Relaxed crystal structures

NiCuSb2 (P-3m1), relaxed in PBE:
{"group": "P-3m1", "cell": {"a": 4.108, "c": 5.145}, "sites": [["Ni", "1a", 0, 0, 0], ["Cu", "1b", 0, 0, 0.5], ["Sb", "2d", "1/3", "2/3", 0.2263]]}

CuSbSe2 (Pnma), relaxed in PBE:
{"group": "Pnma", "cell": {"a": 6.464, "b": 4.043, "c": 15.043}, "sites": [["Cu", "4c", 0.2467, 0.25, 0.83], ["Sb", "4c", 0.232, 0.25, 0.0599], ["Se", "4c", 0.6308, 0.25, 0.0962], ["Se", "4c", 0.8738, 0.25, 0.8234]]}

Pd2CuSb (Fm-3m), relaxed in PBE:
{"group": "Fm-3m", "cell": {"a": 6.38}, "sites": [["Sb", "4a", 0, 0, 0], ["Cu", "4b", 0.5, 0.5, 0.5], ["Pd", "8c", 0.25, 0.25, 0.25]]}

Cu3Sb4Se8 (Pm), relaxed in PBE:
{"group": "Pm", "cell": {"a": 6.451, "b": 4.002, "c": 14.94, "beta": 91.17}, "sites": [["Cu", "1a", 0.247, 0, 0.83], ["Cu", "1b", 0.7592, 0.5, 0.185], ["Cu", "1a", 0.7235, 0, 0.6801], ["Sb", "1a", 0.222, 0, 0.0739], ["Sb", "1b", 0.2275, 0.5, 0.5516], ["Sb", "1b", 0.7602, 0.5, 0.9481], ["Sb", "1a", 0.7121, 0, 0.4427], ["Se", "1a", 0.6285, 0, 0.1067], ["Se", "1b", 0.8408, 0.5, 0.6069], ["Se", "1b", 0.3639, 0.5, 0.9054], ["Se", "1a", 0.1078, 0, 0.4154], ["Se", "1a", 0.8711, 0, 0.8308], ["Se", "1b", 0.5965, 0.5, 0.3289], ["Se", "1b", 0.1321, 0.5, 0.1901], ["Se", "1a", 0.3536, 0, 0.6771]]}

Cu3Sb4S8 (Pm), relaxed in PBE:
{"group": "Pm", "cell": {"a": 6.138, "b": 3.808, "c": 14.586, "beta": 91.94}, "sites": [["Cu", "1a", 0.248, 0, 0.828], ["Cu", "1b", 0.7689, 0.5, 0.1778], ["Cu", "1a", 0.7269, 0, 0.6789], ["Sb", "1a", 0.229, 0, 0.0729], ["Sb", "1b", 0.2272, 0.5, 0.5594], ["Sb", "1b", 0.7652, 0.5, 0.9407], ["Sb", "1a", 0.7077, 0, 0.4353], ["S", "1a", 0.6334, 0, 0.1015], ["S", "1b", 0.8434, 0.5, 0.6091], ["S", "1b", 0.3717, 0.5, 0.8996], ["S", "1a", 0.1074, 0, 0.4277], ["S", "1a", 0.8718, 0, 0.8273], ["S", "1b", 0.6289, 0.5, 0.3219], ["S", "1b", 0.1428, 0.5, 0.1835], ["S", "1a", 0.3562, 0, 0.6807]]}

CuSb2Se4 (P3m1), relaxed in PBE:
{"group": "P3m1", "cell": {"a": 4.004, "c": 13.387}, "sites": [["Se", "1a", 0, 0, 0.1], ["Sb", "1b", "1/3", "2/3", 0.2209], ["Se", "1c", "2/3", "1/3", 0.3466], ["Cu", "1c", "2/3", "1/3", 0.5234], ["Se", "1a", 0, 0, 0.5863], ["Sb", "1b", "1/3", "2/3", 0.7352], ["Se", "1c", "2/3", "1/3", 0.8521]]}

Sb2S3 (P-3m1), relaxed in PBE:
{"group": "P-3m1", "cell": {"a": 3.929, "c": 10.368}, "sites": [["S", "1a", 0, 0, 0], ["Sb", "2d", "1/3", "2/3", 0.176], ["S", "2d", "2/3", "1/3", 0.3138]]}

CuSb2Se4 (P-3m1), relaxed in PBE:
{"group": "P-3m1", "cell": {"a": 4.024, "c": 26.885}, "sites": [["Cu", "2d", "2/3", "1/3", 0.0315], ["Se", "2d", "1/3", "2/3", 0.0589], ["Se", "2c", 0, 0, 0.1745], ["Sb", "2d", "2/3", "1/3", 0.2329], ["Se", "2d", "1/3", "2/3", 0.3045], ["Sb", "2c", 0, 0, 0.3756], ["Se", "2d", "2/3", "1/3", 0.4341]]}

CuSe (P-3m1), relaxed in PBE:
{"group": "P-3m1", "cell": {"a": 3.808, "c": 6.841}, "sites": [["Cu", "2d", "2/3", "1/3", 0.1071], ["Se", "2d", "1/3", "2/3", 0.2531]]}

Cu3Sb4S8 (Pm), relaxed in PBE:
{"group": "Pm", "cell": {"a": 6.14, "b": 3.803, "c": 15.201, "beta": 95.75}, "sites": [["Cu", "1a", 0.18, 0, 0.828], ["Cu", "1b", 0.7583, 0.5, 0.1588], ["Cu", "1a", 0.7996, 0, 0.6594], ["Sb", "1a", 0.2019, 0, 0.0594], ["Sb", "1b", 0.2601, 0.5, 0.5605], ["Sb", "1b", 0.7172, 0.5, 0.9287], ["Sb", "1a", 0.6936, 0, 0.4106], ["S", "1a", 0.6108, 0, 0.0868], ["S", "1b", 0.6647, 0.5, 0.5934], ["S", "1b", 0.3153, 0.5, 0.8937], ["S", "1a", 0.2976, 0, 0.4302], ["S", "1a", 0.7965, 0, 0.8196], ["S", "1b", 0.6402, 0.5, 0.2989], ["S", "1b", 0.1324, 0.5, 0.1662], ["S", "1a", 0.1758, 0, 0.6764]]}

CuSbS2 (C2/m), relaxed in PBE:
{"group": "C2/m", "cell": {"a": 14.867, "b": 3.85, "c": 6.159, "beta": 97.09}, "sites": [["Cu", "4i", 0.9132, 0, 0.8016], ["S", "4i", 0.9256, 0, 0.1815], ["S", "4i", 0.3463, 0, 0.6558], ["Sb", "4i", 0.3142, 0, 0.2509]]}
